Relaxed structures: P4/mbm KAlF4(001) on P4/mbm RbAlF4(001)

1 cell of KAlF4(001) on 1 of RbAlF4(001), with [010] along [100]; the film is strained by +1.9% and +1.9% in the plane and −0.5% along its normal. The learned potential PET-MAD placed the film on the substrate, for up to three pairs of terminations. DFT then relaxed up to 6 Å on each side of the interface, with the rest of the substrate held and the rest of the film rigid, and the same atoms of each slab alone.

The interface (12 Al, 48 F, 6 K and 6 Rb atoms), relaxed in r2SCAN+rVV10:
72
Lattice="5.0745 0 0 0 5.0745 0 0 0 50.4" pbc="T T F"
Rb 5.069 2.533 7.286
F 2.532 2.54 8.084
F 5.064 5.07 8.084
F 4.051 1.52 9.848
F 1.499 1.03 9.852
Al 2.531 2.537 9.853
F 1.009 3.552 9.851
F 3.562 4.043 9.862
Al 5.068 5.074 9.852
F 5.071 0.003 11.614
F 2.53 2.534 11.615
Rb 2.537 0 13.001
Rb 0 2.537 13.001
F 0 0 14.355
F 2.537 2.537 14.355
Al 0 0 16.118
F 1.515 1.022 16.118
F 4.053 1.515 16.118
Al 2.537 2.537 16.118
F 1.022 3.559 16.118
F 3.559 4.053 16.118
F 0 0 17.88
F 2.537 2.537 17.88
Rb 2.537 0 19.234
Rb 0 2.537 19.234
F 2.586 2.548 20.61
F 5.016 5.066 20.609
F 1.525 0.999 22.31
F 1.004 3.534 22.332
F 4.061 1.516 22.416
Al 2.534 2.525 22.371
F 3.542 4.053 22.432
Al 5.073 5.064 22.371
F 2.473 2.507 24.133
F 0.06 5.064 24.132
K 0.039 2.524 25.423
Rb 2.573 5.067 25.467
F 2.771 2.539 26.782
F 5.058 4.982 26.784
F 1.112 1.504 28.386
Al 2.635 2.522 28.539
F 1.624 4.047 28.467
Al 0.096 5.057 28.541
F 3.644 0.993 28.613
F 4.163 3.53 28.693
F 0.209 0.056 30.298
F 2.499 2.505 30.294
K 2.616 0.043 31.588
K 0.078 2.58 31.589
F 0.078 0.043 32.873
F 2.618 2.58 32.874
Al 0.079 0.043 34.634
F 3.613 1.04 34.635
F 1.076 1.584 34.632
Al 2.616 2.58 34.634
F 4.156 3.577 34.635
F 1.62 4.121 34.633
F 0.081 0.043 36.395
F 2.615 2.58 36.394
K 2.616 0.043 37.68
K 0.078 2.58 37.681
F 0.065 0.039 38.977
F 2.609 2.584 38.977
Al 0.068 0.047 40.74
F 3.615 1.057 40.734
F 1.096 1.555 40.721
Al 2.605 2.583 40.74
F 4.114 3.613 40.738
F 1.597 4.113 40.735
F 0.072 0.052 42.505
F 2.601 2.579 42.504
K 2.609 0.042 43.114

The strained slab of P4/mbm KAlF4(001) alone (6 Al, 24 F and 6 K atoms), relaxed in r2SCAN+rVV10:
36
Lattice="5.0745 0 0 0 5.0745 0 0 0 30.24" pbc="T T F"
K 0.099 2.599 6.669
F 5.071 0.068 7.255
F 2.643 2.5 7.256
F 1.564 4.065 8.936
Al 0.06 0.027 9.014
F 1.07 1.554 9.021
Al 2.601 2.561 9.015
F 4.128 3.57 9.023
F 3.624 1.051 9.126
F 2.559 2.626 10.776
F 0.127 5.061 10.775
K 2.616 0.043 12.07
K 0.078 2.58 12.071
F 0.078 0.043 13.355
F 2.618 2.58 13.356
Al 0.079 0.043 15.116
F 3.613 1.04 15.117
F 1.076 1.584 15.114
Al 2.616 2.58 15.116
F 4.156 3.577 15.117
F 1.62 4.121 15.115
F 0.081 0.043 16.877
F 2.615 2.58 16.876
K 2.616 0.043 18.162
K 0.078 2.58 18.163
F 0.065 0.039 19.459
F 2.609 2.584 19.459
Al 0.068 0.047 21.222
F 3.615 1.057 21.216
F 1.096 1.555 21.203
Al 2.605 2.583 21.222
F 4.114 3.613 21.22
F 1.597 4.113 21.217
F 0.072 0.052 22.986
F 2.601 2.579 22.986
K 2.609 0.042 23.596
